Relaxed surfaces of CuAu (P4/mmm)

Miller indices refer to the conventional cell with roughly a = 2.8 Å, c = 3.7 Å. A slab's termination, or an adsorbate's site, needn't be the most stable one. Unless it was free, the lattice is the bulk crystal's, which may come from another functional.

A (101) slab with O added as an adsorbate (Au8Cu8O), relaxed in RPBE with the first 8 atoms held:
17
Lattice="2.9168 4.6629 0 -2.9168 4.6629 0 0 0 21.0471" pbc="T T F"
Au -1.458 2.601 5.741
Au 1.458 2.601 5.741
Cu 0 0.257 5.987
Cu 0 4.92 5.987
Cu 0 3.091 7.97
Cu 0 7.754 7.97
Au -1.458 5.417 8.273
Au 1.458 5.417 8.273
Au -1.458 3.212 10.263
Au 1.458 3.28 10.392
Cu 0.054 0.913 10.527
Cu -0.054 5.576 10.527
Au 1.458 6.119 12.625
Cu 0.056 3.804 12.678
Cu -0.056 8.467 12.678
Au -1.458 6.258 12.821
O -1.458 4.287 13.728
